Relaxed structures from a DFT study of a free-standing (110) film of 8 cation layers cut from zinc blende (F-43m) AlN; indexed on a 4.4 × 4.4 × 4.4 Å cell, bare

They can include metastable forms, forms that only their symmetry keeps from distorting, and reference structures, such as a clean host or a free molecule. Many lattices were held, and may come from another functional. Learned potentials proposed many of the starting structures, and made any amorphous part.

A film (8 Al and 8 N atoms), relaxed in r2SCAN+rVV10:
16
Lattice="3.0847 0 0 0 4.3624 0 0 0 24.8" pbc="T T F"
N 1.537 3.299 7.017
Al 3.079 4.168 7.192
N 3.079 1.09 8.535
Al 1.537 2.165 8.495
N 1.537 3.253 10.081
Al 3.079 4.346 10.098
N 3.079 1.078 11.63
Al 1.537 2.168 11.623
N 1.537 3.259 13.169
Al 3.079 4.35 13.177
N 3.079 1.072 14.718
Al 1.537 2.165 14.701
N 1.536 3.272 16.264
Al 3.079 4.346 16.305
Al 1.536 1.986 17.607
N 3.079 1.117 17.783
